Relaxed crystal structures

LaCo2 (I41/amd), relaxed in r2SCAN:
{"group": "I4_1/amd", "origin": 1, "cell": {"a": 4.161, "c": 13.492}, "sites": [["La", "4a", 0, 0, 0], ["Co", "8e", 0, 0, 0.416]]}

ThCo2 (I41/amd), relaxed in r2SCAN:
{"group": "I4_1/amd", "origin": 1, "cell": {"a": 4.006, "c": 13.866}, "sites": [["Th", "4a", 0, 0, 0], ["Co", "8e", 0, 0, 0.4183]]}

ThCo2 (P42/mmc), relaxed in r2SCAN:
{"group": "P4_2/mmc", "cell": {"a": 4.005, "c": 13.849}, "sites": [["Th", "2c", 0, 0.5, 0], ["Th", "2f", 0.5, 0.5, 0.25], ["Co", "4g", 0, 0, 0.1677], ["Co", "4i", 0, 0.5, 0.4178]]}

ThCo2 (Cmmm), relaxed in r2SCAN:
{"group": "Cmmm", "cell": {"a": 3.956, "b": 7.059, "c": 3.994}, "sites": [["Th", "2a", 0, 0, 0], ["Co", "4j", 0, 0.3391, 0.5]]}

ThCo2 (P4332), relaxed in r2SCAN:
{"group": "P4_332", "cell": {"a": 6.044}, "sites": [["Th", "4a", 0.125, 0.125, 0.125], ["Co", "8c", 0.423, 0.423, 0.423]]}

AmCo2 (I41/amd), relaxed in r2SCAN:
{"group": "I4_1/amd", "origin": 1, "cell": {"a": 4.007, "c": 13.326}, "sites": [["Am", "4a", 0, 0, 0], ["Co", "8e", 0, 0, 0.4157]]}

AmCo2 (I41/amd), relaxed in r2SCAN:
{"group": "I4_1/amd", "origin": 2, "cell": {"a": 5.001, "c": 7.58}, "sites": [["Am", "4a", 0, 0.75, 0.125], ["Co", "8d", 0, 0, 0.5]]}

ThCo2 (R-3m), relaxed in r2SCAN:
{"group": "R-3m", "cell": {"a": 4.984, "c": 27.163}, "sites": [["Th", "6c", 0, 0, 0.0593], ["Th", "6c", 0, 0, 0.4399], ["Co", "6c", 0, 0, 0.2499], ["Co", "9d", 0.5, 0, 0.5], ["Co", "9e", 0.5, 0, 0]]}

CmCo2 (I41/amd), relaxed in r2SCAN:
{"group": "I4_1/amd", "origin": 2, "cell": {"a": 4.998, "c": 7.608}, "sites": [["Cm", "4a", 0, 0.75, 0.125], ["Co", "8d", 0, 0, 0.5]]}

LaCm3Co8 (P-4m2), relaxed in r2SCAN:
{"group": "P-4m2", "cell": {"a": 5.012, "c": 7.694}, "sites": [["La", "1a", 0, 0, 0], ["Cm", "1c", 0.5, 0.5, 0.5], ["Cm", "2g", 0, 0.5, 0.25], ["Co", "4j", 0.2534, 0, 0.3787], ["Co", "4k", 0.2533, 0.5, 0.8712]]}

PaCo2 (I41/amd), relaxed in r2SCAN:
{"group": "I4_1/amd", "origin": 1, "cell": {"a": 3.523, "c": 15.65}, "sites": [["Pa", "4a", 0, 0, 0], ["Co", "8e", 0, 0, 0.4213]]}

LaTh3Co8 (P-4m2), relaxed in r2SCAN:
{"group": "P-4m2", "cell": {"a": 4.08, "c": 13.494}, "sites": [["La", "1a", 0, 0, 0], ["Th", "1c", 0.5, 0.5, 0.5], ["Th", "2g", 0, 0.5, 0.2498], ["Co", "2e", 0, 0, 0.4154], ["Co", "2f", 0.5, 0.5, 0.0873], ["Co", "2g", 0, 0.5, 0.6628], ["Co", "2g", 0, 0.5, 0.8309]]}
